Relaxed structures from a DFT study of MoF adsorbed on Mo(321)

They can include metastable forms and reference structures, such as a clean host or a free molecule. Learned potentials proposed many of the starting structures, and made any amorphous part.

A slab (FMo67), relaxed in rev-vdW-DF2 with the first 30 atoms held:
68
Lattice="9.9571 0 0 -1.9914 11.1768 0 0 0 25" pbc="T T F"
Mo 0 0 6
Mo 7.966 1.863 6
Mo 5.974 3.726 6
Mo 3.983 5.588 6
Mo 1.991 7.451 6
Mo 0 9.314 6
Mo 2.987 0.532 6.841
Mo 0.996 2.395 6.841
Mo 8.961 4.258 6.841
Mo 6.97 6.121 6.841
Mo 4.978 7.983 6.841
Mo 2.987 9.846 6.841
Mo 5.974 1.065 7.683
Mo 3.983 2.927 7.683
Mo 1.991 4.79 7.683
Mo 0 6.653 7.683
Mo 7.966 8.516 7.683
Mo 5.974 10.379 7.683
Mo 8.961 1.597 8.525
Mo 6.97 3.46 8.525
Mo 4.978 5.322 8.525
Mo 2.987 7.185 8.525
Mo 0.996 9.048 8.525
Mo -0.996 10.911 8.525
Mo 3.983 0.266 9.366
Mo 1.991 2.129 9.366
Mo 0 3.992 9.366
Mo 7.966 5.854 9.366
Mo 5.974 7.717 9.366
Mo 3.983 9.58 9.366
Mo 6.988 0.787 10.213
Mo 4.98 2.651 10.175
Mo 2.995 4.519 10.226
Mo 1.016 6.384 10.219
Mo -0.978 8.244 10.218
Mo 6.992 10.101 10.219
Mo 0.039 1.306 11.07
Mo 8.007 3.171 11.054
Mo 6.002 5.035 11.057
Mo 4.025 6.897 11.065
Mo 2.032 8.758 11.071
Mo 0.039 10.622 11.076
Mo 3.003 1.859 11.88
Mo 1.04 3.708 11.901
Mo -0.95 5.566 11.911
Mo 7.008 7.42 11.918
Mo 5.016 9.291 11.913
Mo 3.02 11.159 11.919
Mo 5.968 2.4 12.702
Mo 8 0.51 12.819
Mo 3.994 4.258 12.761
Mo 2.004 6.128 12.784
Mo 0.023 7.972 12.768
Mo 7.983 9.831 12.771
Mo 1.005 1.062 13.488
Mo 8.94 2.934 13.54
Mo 4.953 6.674 13.494
Mo 2.954 8.54 13.491
Mo 0.979 10.412 13.49
Mo 6.944 4.785 13.553
Mo 1.987 3.412 14.225
Mo -0.032 5.312 14.232
Mo 7.946 7.145 14.231
Mo 5.929 9.036 14.243
Mo 3.916 1.638 14.287
Mo 4.026 10.89 14.283
Mo 6.876 2.305 14.896
F 5.323 0.919 15.957

A slab (FMo67), relaxed in rev-vdW-DF2 with the first 30 atoms held:
68
Lattice="9.9571 0 0 -1.9914 11.1768 0 0 0 25" pbc="T T F"
Mo 0 0 6
Mo 7.966 1.863 6
Mo 5.974 3.726 6
Mo 3.983 5.588 6
Mo 1.991 7.451 6
Mo 0 9.314 6
Mo 2.987 0.532 6.841
Mo 0.996 2.395 6.841
Mo 8.961 4.258 6.841
Mo 6.97 6.121 6.841
Mo 4.978 7.983 6.841
Mo 2.987 9.846 6.841
Mo 5.974 1.065 7.683
Mo 3.983 2.927 7.683
Mo 1.991 4.79 7.683
Mo 0 6.653 7.683
Mo 7.966 8.516 7.683
Mo 5.974 10.379 7.683
Mo 8.961 1.597 8.525
Mo 6.97 3.46 8.525
Mo 4.978 5.322 8.525
Mo 2.987 7.185 8.525
Mo 0.996 9.048 8.525
Mo -0.996 10.911 8.525
Mo 3.983 0.266 9.366
Mo 1.991 2.129 9.366
Mo 0 3.992 9.366
Mo 7.966 5.854 9.366
Mo 5.974 7.717 9.366
Mo 3.983 9.58 9.366
Mo 6.992 0.795 10.218
Mo 5 2.653 10.217
Mo 3.01 4.51 10.215
Mo 1.017 6.373 10.214
Mo -0.99 8.239 10.18
Mo 6.979 10.104 10.225
Mo 0.042 1.308 11.063
Mo 8.007 3.169 11.072
Mo 6.015 5.028 11.074
Mo 4.027 6.894 11.076
Mo 2.029 8.755 11.064
Mo 0.03 10.62 11.058
Mo 3.029 1.83 11.911
Mo 1.03 3.699 11.921
Mo -0.953 5.553 11.894
Mo 6.995 7.433 11.894
Mo 5.019 9.295 11.903
Mo 3.031 11.153 11.911
Mo 0.002 7.982 12.717
Mo 7.984 0.547 12.78
Mo 6.006 2.386 12.773
Mo 4.016 4.238 12.767
Mo 2.028 6.078 12.805
Mo 7.976 9.857 12.754
Mo 0.976 1.075 13.492
Mo 8.94 2.958 13.502
Mo 6.983 4.81 13.496
Mo 4.978 6.648 13.489
Mo 2.951 8.507 13.549
Mo 0.963 10.372 13.547
Mo 3.962 1.554 14.232
Mo 1.979 3.404 14.237
Mo 7.931 7.209 14.194
Mo 5.938 9.036 14.209
Mo 3.954 10.895 14.231
Mo 0.084 5.302 14.339
Mo 0.95 7.768 14.922
F 0.412 6.173 16.258

A slab (FMo67), relaxed in rev-vdW-DF2 with the first 30 atoms held:
68
Lattice="9.9571 0 0 -1.9914 11.1768 0 0 0 25" pbc="T T F"
Mo 0 0 6
Mo 7.966 1.863 6
Mo 5.974 3.726 6
Mo 3.983 5.588 6
Mo 1.991 7.451 6
Mo 0 9.314 6
Mo 2.987 0.532 6.841
Mo 0.996 2.395 6.841
Mo 8.961 4.258 6.841
Mo 6.97 6.121 6.841
Mo 4.978 7.983 6.841
Mo 2.987 9.846 6.841
Mo 5.974 1.065 7.683
Mo 3.983 2.927 7.683
Mo 1.991 4.79 7.683
Mo 0 6.653 7.683
Mo 7.966 8.516 7.683
Mo 5.974 10.379 7.683
Mo 8.961 1.597 8.525
Mo 6.97 3.46 8.525
Mo 4.978 5.322 8.525
Mo 2.987 7.185 8.525
Mo 0.996 9.048 8.525
Mo -0.996 10.911 8.525
Mo 3.983 0.266 9.366
Mo 1.991 2.129 9.366
Mo 0 3.992 9.366
Mo 7.966 5.854 9.366
Mo 5.974 7.717 9.366
Mo 3.983 9.58 9.366
Mo 6.979 0.791 10.225
Mo 4.999 2.659 10.219
Mo 3.009 4.514 10.222
Mo 1.019 6.374 10.215
Mo -0.973 8.236 10.205
Mo 6.982 10.102 10.188
Mo 0.034 1.316 11.059
Mo 8.008 3.174 11.064
Mo 6.016 5.036 11.077
Mo 4.029 6.891 11.074
Mo 2.029 8.758 11.075
Mo 0.036 10.617 11.063
Mo 3.032 1.827 11.915
Mo 1.037 3.692 11.913
Mo -0.95 5.561 11.916
Mo 7.016 7.436 11.906
Mo 4.994 9.298 11.895
Mo 3.025 11.157 11.901
Mo 7.936 9.866 12.684
Mo 7.957 0.546 12.751
Mo 5.987 2.422 12.787
Mo 4.002 4.248 12.776
Mo 2.022 6.099 12.774
Mo 0.051 7.959 12.797
Mo 0.96 1.043 13.532
Mo 8.941 2.946 13.486
Mo 6.936 4.802 13.489
Mo 4.979 6.678 13.502
Mo 2.996 8.514 13.49
Mo 0.944 10.34 13.548
Mo 3.953 1.573 14.231
Mo 1.97 3.405 14.225
Mo -0.012 5.29 14.236
Mo 6.006 9.071 14.224
Mo 3.951 10.899 14.208
Mo 8.025 7.237 14.267
Mo -1.069 9.582 15.032
F -1.042 10.001 16.875

A slab (FMo67), relaxed in rev-vdW-DF2 with the first 30 atoms held:
68
Lattice="9.9571 0 0 -1.9914 11.1768 0 0 0 25" pbc="T T F"
Mo 0 0 6
Mo 7.966 1.863 6
Mo 5.974 3.726 6
Mo 3.983 5.588 6
Mo 1.991 7.451 6
Mo 0 9.314 6
Mo 2.987 0.532 6.841
Mo 0.996 2.395 6.841
Mo 8.961 4.258 6.841
Mo 6.97 6.121 6.841
Mo 4.978 7.983 6.841
Mo 2.987 9.846 6.841
Mo 5.974 1.065 7.683
Mo 3.983 2.927 7.683
Mo 1.991 4.79 7.683
Mo 0 6.653 7.683
Mo 7.966 8.516 7.683
Mo 5.974 10.379 7.683
Mo 8.961 1.597 8.525
Mo 6.97 3.46 8.525
Mo 4.978 5.322 8.525
Mo 2.987 7.185 8.525
Mo 0.996 9.048 8.525
Mo -0.996 10.911 8.525
Mo 3.983 0.266 9.366
Mo 1.991 2.129 9.366
Mo 0 3.992 9.366
Mo 7.966 5.854 9.366
Mo 5.974 7.717 9.366
Mo 3.983 9.58 9.366
Mo 6.995 0.784 10.213
Mo 5 2.651 10.206
Mo 2.991 4.514 10.168
Mo 1.005 6.379 10.228
Mo -0.974 8.245 10.218
Mo 6.993 10.106 10.223
Mo 0.044 1.307 11.08
Mo 8.006 3.171 11.076
Mo 6.02 5.025 11.062
Mo 4.016 6.894 11.057
Mo 2.036 8.761 11.064
Mo 0.04 10.622 11.074
Mo 3.016 1.852 11.908
Mo 1.019 3.713 11.889
Mo -0.964 5.572 11.902
Mo 7.014 7.416 11.918
Mo 5.017 9.279 11.912
Mo 3.035 11.15 11.906
Mo 3.97 4.262 12.684
Mo 1.984 6.127 12.741
Mo 8.001 0.516 12.773
Mo 6.046 2.361 12.794
Mo 0.014 8.011 12.787
Mo 7.984 9.829 12.771
Mo 1.001 1.115 13.514
Mo 8.985 2.932 13.497
Mo 4.956 6.651 13.53
Mo 2.965 8.527 13.489
Mo 0.964 10.375 13.486
Mo 6.929 4.757 13.555
Mo 4.046 1.607 14.228
Mo -0.052 5.312 14.216
Mo 7.94 7.153 14.239
Mo 5.952 8.999 14.229
Mo 3.97 10.871 14.237
Mo 1.987 3.505 14.322
Mo 4.696 4.025 14.945
F 2.963 4.402 16.082

A slab (FMo67), relaxed in rev-vdW-DF2 with the first 30 atoms held:
68
Lattice="9.9571 0 0 -1.9914 11.1768 0 0 0 25" pbc="T T F"
Mo 0 0 6
Mo 7.966 1.863 6
Mo 5.974 3.726 6
Mo 3.983 5.588 6
Mo 1.991 7.451 6
Mo 0 9.314 6
Mo 2.987 0.532 6.841
Mo 0.996 2.395 6.841
Mo 8.961 4.258 6.841
Mo 6.97 6.121 6.841
Mo 4.978 7.983 6.841
Mo 2.987 9.846 6.841
Mo 5.974 1.065 7.683
Mo 3.983 2.927 7.683
Mo 1.991 4.79 7.683
Mo 0 6.653 7.683
Mo 7.966 8.516 7.683
Mo 5.974 10.379 7.683
Mo 8.961 1.597 8.525
Mo 6.97 3.46 8.525
Mo 4.978 5.322 8.525
Mo 2.987 7.185 8.525
Mo 0.996 9.048 8.525
Mo -0.996 10.911 8.525
Mo 3.983 0.266 9.366
Mo 1.991 2.129 9.366
Mo 0 3.992 9.366
Mo 7.966 5.854 9.366
Mo 5.974 7.717 9.366
Mo 3.983 9.58 9.366
Mo 6.994 0.785 10.216
Mo 5.002 2.647 10.205
Mo 3 4.514 10.188
Mo 1.005 6.379 10.226
Mo -0.975 8.246 10.219
Mo 6.992 10.102 10.222
Mo 0.046 1.302 11.074
Mo 8.004 3.169 11.076
Mo 6.011 5.028 11.064
Mo 4.017 6.904 11.059
Mo 2.035 8.762 11.064
Mo 0.042 10.623 11.077
Mo 3.033 1.847 11.906
Mo 1.012 3.709 11.895
Mo -0.958 5.568 11.902
Mo 7.015 7.415 11.916
Mo 5.02 9.279 11.914
Mo 3.034 11.149 11.916
Mo 3.954 4.277 12.683
Mo 7.997 0.51 12.774
Mo 6.025 2.37 12.798
Mo 1.983 6.134 12.751
Mo 0.014 8.009 12.787
Mo 7.985 9.836 12.776
Mo 0.996 1.088 13.503
Mo 8.97 2.925 13.49
Mo 6.919 4.751 13.549
Mo 4.944 6.63 13.532
Mo 2.967 8.533 13.487
Mo 0.962 10.389 13.489
Mo 2.024 3.481 14.223
Mo -0.031 5.31 14.209
Mo 7.938 7.161 14.232
Mo 5.953 8.993 14.225
Mo 3.971 10.878 14.236
Mo 4.043 1.647 14.266
Mo 4.901 3.998 15.032
F 4.91 4.422 16.874
